Relaxed structures: Pnma MoO3(100) on Cmce BaB2Se6(001)

6 cells of MoO3(100) on 2 of BaB2Se6(001), with [001] along [010]; the film is strained by +2.0% and −1.4% in the plane and −0.6% along its normal. The learned potential PET-MAD placed the film on the substrate, for up to three pairs of terminations. DFT then relaxed up to 6 Å on each side of the interface, with the rest of the substrate held and the rest of the film rigid, and the same atoms of each slab alone.

The interface (16 B, 8 Ba, 36 Mo, 108 O and 48 Se atoms), relaxed in r2SCAN+rVV10:
216
Lattice="-4.3375 6.3585 0 -9.3212 -6.3585 0 0 0 53.76" pbc="T T F"
Se -5.186 -2.417 6.705
Se -2.694 3.942 6.705
Se -8.896 -3.186 7.064
Se -9.944 0.757 7.07
Se -3.114 0.757 7.07
Se -6.405 3.172 7.064
B -5.754 -3.843 8.073
B -10.48 -2.409 8.072
B -3.65 -2.409 8.072
B -3.262 2.515 8.073
Ba -6.852 0.021 8.439
Ba -0.023 0.021 8.439
Se -7.522 -3.446 8.993
Se -10.211 -0.619 8.997
Se -3.382 -0.619 8.997
Se -5.031 2.913 8.993
Se -8.679 2.708 9.6
Se -1.85 2.708 9.6
Se -6.39 -0.644 11.831
Se -3.898 5.715 11.831
Se -8.173 -3.853 12.295
Se -9.581 -0.155 12.295
Se -2.752 -0.155 12.295
Se -5.681 2.506 12.295
B -8.262 -5.636 13.27
Ba -4.661 -3.179 13.27
B -7.888 -0.722 13.27
B -1.059 -0.723 13.27
B -5.77 0.723 13.27
Ba -2.169 3.179 13.27
Se -7.978 -2.506 14.244
Se -10.907 0.155 14.244
Se -4.077 0.155 14.244
Se -5.486 3.853 14.244
Se -7.269 0.644 14.708
Se -0.439 0.644 14.708
Se -5.1 -2.535 16.98
Se -2.608 3.823 16.98
Se -8.738 -3.025 17.445
Se -10.146 0.674 17.445
Se -3.317 0.673 17.445
Se -6.246 3.334 17.445
B -5.72 -3.902 18.419
B -10.431 -2.457 18.419
B -3.602 -2.457 18.419
Ba -6.829 0 18.419
Ba 0 0 18.419
B -3.228 2.457 18.419
Se -7.413 -3.334 19.393
Se -10.342 -0.673 19.393
Se -3.512 -0.673 19.393
Se -4.921 3.025 19.393
Se -8.559 2.535 19.857
Se -1.73 2.535 19.857
Se -4.122 5.988 22.24
Se -6.571 -0.415 22.406
Se -8.943 -3.403 22.619
Se -2.935 0.702 22.635
Se -9.697 0.596 22.659
Se -6.363 2.857 22.672
B -8.608 -5.193 23.525
B -1.389 -0.266 23.534
B -8.192 -0.306 23.675
B -6.086 1.124 23.69
Se -11.165 0.887 24.482
Se -6.12 4.334 24.495
Se -8.602 -2.102 24.556
Se -4.268 0.842 24.575
Ba -2.642 3.81 24.836
Se -0.623 0.879 25.083
Se -7.455 0.86 25.219
Ba -5.175 -2.5 25.583
O -3.574 5.142 27.186
O -7.465 -2.017 27.283
O -4.816 -0.215 27.283
O -9.943 1.593 27.316
O -1.828 2.571 27.272
O -7.268 3.42 27.32
O -0.558 0.705 28.814
Mo -1.562 2.179 28.91
Mo -3.686 5.306 28.877
Mo -7.756 -2.048 28.955
O -8.972 -0.369 28.962
Mo -4.685 0.04 28.958
Mo -9.948 1.168 28.962
O -5.803 1.79 28.96
Mo -6.865 3.264 28.965
O -6.784 -3.526 29.306
O -3.664 -1.398 29.31
O -2.732 3.894 29.324
O -9.422 -3.003 29.389
O -11.614 0.195 29.37
O -3.191 1.249 29.392
O -5.367 4.456 29.372
O -6.326 -0.845 29.512
O -8.445 2.263 29.518
O -10.048 1.257 31.245
O -1.639 2.293 31.215
O -6.925 3.385 31.245
O -7.929 -1.856 31.267
O -4.802 0.278 31.268
O -3.881 5.581 31.25
O -8.364 -4.479 31.536
O -5.284 -2.374 31.541
O -10.599 -1.347 31.527
O -2.201 -0.275 31.536
O -4.301 2.95 31.528
O -7.458 0.812 31.563
Mo -9.581 -2.761 31.763
Mo -6.481 -0.621 31.767
Mo -11.753 0.419 31.764
Mo -3.356 1.486 31.763
Mo -8.642 2.549 31.763
Mo -5.523 4.669 31.764
O -9.494 -2.876 33.426
O -6.387 -0.757 33.426
O -11.663 0.303 33.426
O -3.28 1.363 33.426
O -8.556 2.423 33.426
O -5.449 4.542 33.426
O -6.848 -3.409 34.014
O -3.741 -1.29 34.014
O -9.017 -0.23 34.014
O -0.634 0.829 34.014
O -5.91 1.889 34.014
O -2.803 4.009 34.014
Mo -6.924 -3.299 35.683
Mo -3.817 -1.179 35.683
Mo -9.093 -0.12 35.683
Mo -0.71 0.94 35.683
Mo -5.986 2 35.683
Mo -2.879 4.119 35.683
O -7.868 -1.837 35.917
O -4.761 0.282 35.917
O -10.037 1.342 35.917
O -1.654 2.402 35.917
O -6.93 3.461 35.917
O -3.823 5.581 35.917
O -8.322 -4.554 36.181
O -5.215 -2.434 36.181
O -10.491 -1.374 36.181
O -2.108 -0.315 36.181
O -7.384 0.745 36.181
O -4.277 2.865 36.181
O -6.783 -3.514 38.028
O -3.675 -1.394 38.028
O -8.951 -0.334 38.028
O -0.568 0.725 38.028
O -5.844 1.785 38.028
O -2.737 3.905 38.028
O -9.4 -3.049 38.291
O -6.293 -0.929 38.291
O -11.568 0.131 38.291
O -3.186 1.19 38.291
O -8.461 2.25 38.291
O -5.354 4.37 38.291
Mo -8.185 -4.774 38.524
Mo -5.078 -2.655 38.524
Mo -10.354 -1.595 38.524
Mo -1.971 -0.535 38.524
Mo -7.247 0.525 38.524
Mo -4.14 2.644 38.524
O -8.263 -4.661 40.192
O -5.156 -2.542 40.192
O -10.432 -1.482 40.192
O -2.049 -0.422 40.192
O -7.325 0.637 40.192
O -4.218 2.757 40.192
O -7.794 -2.013 40.788
O -4.687 0.106 40.788
O -9.963 1.166 40.788
O -1.58 2.226 40.788
O -6.856 3.285 40.788
O -3.749 5.405 40.788
Mo -7.72 -2.131 42.453
Mo -4.613 -0.011 42.453
Mo -9.889 1.049 42.453
Mo -1.506 2.108 42.453
Mo -6.782 3.168 42.453
Mo -3.675 5.288 42.453
O -6.742 -3.566 42.696
O -3.634 -1.446 42.696
O -8.91 -0.386 42.696
O -0.527 0.673 42.696
O -5.803 1.733 42.696
O -2.696 3.853 42.696
O -9.411 -2.988 42.944
O -6.304 -0.868 42.944
O -11.58 0.191 42.944
O -3.197 1.251 42.944
O -8.473 2.311 42.944
O -5.366 4.431 42.944
O -7.855 -1.932 44.809
O -4.748 0.188 44.809
O -10.024 1.247 44.809
O -1.641 2.307 44.809
O -6.917 3.367 44.809
O -3.81 5.486 44.809
O -8.36 -4.528 45.08
O -5.253 -2.409 45.08
O -10.528 -1.349 45.08
O -2.146 -0.289 45.08
O -7.422 0.771 45.08
O -4.314 2.89 45.08
Mo -9.55 -2.789 45.318
Mo -6.443 -0.669 45.318
Mo -11.719 0.39 45.318
Mo -3.336 1.45 45.318
Mo -8.611 2.51 45.318
Mo -5.505 4.629 45.318
O -9.467 -2.907 46.976
O -6.36 -0.788 46.976
O -11.636 0.272 46.976
O -3.253 1.332 46.976
O -8.528 2.392 46.976
O -5.421 4.511 46.976

The strained slab of Pnma MoO3(100) alone (36 Mo and 108 O atoms), relaxed in r2SCAN+rVV10:
144
Lattice="-4.3375 6.3585 0 -9.3212 -6.3585 0 0 0 33.6" pbc="T T F"
O -7.824 -1.999 7.009
O -4.717 0.121 7.009
O -9.993 1.181 7.009
O -1.61 2.24 7.009
O -6.887 3.299 7.009
O -3.779 5.419 7.008
Mo -7.744 -2.117 8.668
Mo -4.636 0.003 8.668
Mo -9.913 1.062 8.668
Mo -1.529 2.122 8.668
Mo -6.806 3.182 8.668
Mo -3.699 5.301 8.667
O -6.762 -3.554 8.902
O -3.656 -1.435 8.903
O -8.932 -0.376 8.902
O -0.548 0.684 8.902
O -5.825 1.744 8.902
O -2.718 3.863 8.902
O -9.438 -2.97 9.165
O -6.331 -0.85 9.165
O -11.607 0.209 9.164
O -3.224 1.269 9.165
O -8.5 2.329 9.166
O -5.393 4.448 9.164
O -7.892 -1.899 11.021
O -4.785 0.221 11.021
O -10.061 1.28 11.021
O -1.678 2.34 11.021
O -6.954 3.4 11.021
O -3.847 5.519 11.021
O -8.398 -4.495 11.278
O -5.291 -2.375 11.278
O -10.567 -1.316 11.277
O -2.184 -0.256 11.277
O -7.46 0.804 11.278
O -4.352 2.923 11.277
Mo -9.588 -2.749 11.515
Mo -6.481 -0.63 11.515
Mo -11.757 0.43 11.515
Mo -3.374 1.49 11.515
Mo -8.65 2.549 11.515
Mo -5.543 4.669 11.515
O -9.506 -2.869 13.178
O -6.399 -0.749 13.178
O -11.675 0.31 13.178
O -3.292 1.37 13.178
O -8.568 2.43 13.178
O -5.461 4.549 13.178
O -6.86 -3.402 13.766
O -3.753 -1.283 13.766
O -9.029 -0.223 13.766
O -0.646 0.837 13.766
O -5.922 1.897 13.766
O -2.815 4.016 13.766
Mo -6.936 -3.292 15.434
Mo -3.829 -1.172 15.434
Mo -9.105 -0.112 15.434
Mo -0.722 0.947 15.434
Mo -5.998 2.007 15.434
Mo -2.891 4.127 15.434
O -7.88 -1.83 15.669
O -4.773 0.289 15.669
O -10.049 1.349 15.669
O -1.666 2.409 15.669
O -6.942 3.469 15.669
O -3.835 5.588 15.669
O -8.334 -4.546 15.933
O -5.227 -2.427 15.933
O -10.503 -1.367 15.933
O -2.12 -0.307 15.933
O -7.396 0.753 15.933
O -4.289 2.872 15.933
O -6.795 -3.506 17.779
O -3.688 -1.387 17.779
O -8.963 -0.327 17.779
O -0.581 0.733 17.779
O -5.856 1.793 17.779
O -2.749 3.912 17.779
O -9.412 -3.041 18.042
O -6.305 -0.922 18.042
O -11.581 0.138 18.042
O -3.198 1.198 18.042
O -8.473 2.257 18.042
O -5.366 4.377 18.042
Mo -8.197 -4.767 18.276
Mo -5.09 -2.647 18.276
Mo -10.366 -1.588 18.276
Mo -1.983 -0.528 18.276
Mo -7.259 0.532 18.276
Mo -4.152 2.651 18.276
O -8.275 -4.654 19.944
O -5.168 -2.535 19.944
O -10.444 -1.475 19.944
O -2.061 -0.415 19.944
O -7.337 0.645 19.944
O -4.23 2.764 19.944
O -7.806 -2.006 20.539
O -4.699 0.114 20.539
O -9.975 1.173 20.539
O -1.592 2.233 20.539
O -6.868 3.293 20.539
O -3.761 5.412 20.539
Mo -7.732 -2.123 22.204
Mo -4.625 -0.004 22.204
Mo -9.901 1.056 22.204
Mo -1.518 2.116 22.204
Mo -6.794 3.175 22.204
Mo -3.687 5.295 22.204
O -6.754 -3.558 22.447
O -3.647 -1.439 22.447
O -8.922 -0.379 22.447
O -0.539 0.681 22.447
O -5.815 1.74 22.447
O -2.708 3.86 22.447
O -9.424 -2.981 22.696
O -6.316 -0.861 22.696
O -11.592 0.199 22.696
O -3.209 1.258 22.696
O -8.485 2.318 22.696
O -5.378 4.438 22.696
O -7.867 -1.925 24.561
O -4.76 0.195 24.561
O -10.036 1.255 24.561
O -1.653 2.314 24.561
O -6.929 3.374 24.561
O -3.822 5.494 24.561
O -8.372 -4.521 24.831
O -5.265 -2.402 24.831
O -10.541 -1.342 24.831
O -2.158 -0.282 24.831
O -7.434 0.778 24.831
O -4.327 2.897 24.831
Mo -9.562 -2.782 25.069
Mo -6.455 -0.662 25.069
Mo -11.731 0.398 25.069
Mo -3.348 1.458 25.069
Mo -8.624 2.517 25.069
Mo -5.517 4.637 25.069
O -9.479 -2.9 26.727
O -6.372 -0.78 26.727
O -11.648 0.279 26.727
O -3.265 1.339 26.727
O -8.54 2.399 26.727
O -5.433 4.518 26.727
